Relaxed crystal structures

NiBN (R3m), relaxed in r2SCAN:
{"group": "R3m", "cell": {"a": 2.524, "c": 74.568}, "sites": [["B", "3a", 0, 0, 0], ["B", "3a", 0, 0, 0.3614], ["B", "3a", 0, 0, 0.7228], ["B", "3a", 0, 0, 0.0842], ["B", "3a", 0, 0, 0.4457], ["B", "3a", 0, 0, 0.8074], ["N", "3a", 0, 0, 0.3398], ["N", "3a", 0, 0, 0.7014], ["N", "3a", 0, 0, 0.0629], ["N", "3a", 0, 0, 0.4243], ["N", "3a", 0, 0, 0.7857], ["N", "3a", 0, 0, 0.1469], ["Ni", "3a", 0, 0, 0.1729], ["Ni", "3a", 0, 0, 0.5326], ["Ni", "3a", 0, 0, 0.8925], ["Ni", "3a", 0, 0, 0.2523], ["Ni", "3a", 0, 0, 0.6121], ["Ni", "3a", 0, 0, 0.9722]]}

NiOsB (Pnma), relaxed in r2SCAN:
{"group": "Pnma", "cell": {"a": 6.051, "b": 2.817, "c": 7.023}, "sites": [["Os", "4c", 0.0037, 0.25, 0.6674], ["Ni", "4c", 0.1618, 0.25, 0.0381], ["B", "4c", 0.7863, 0.25, 0.1664]]}
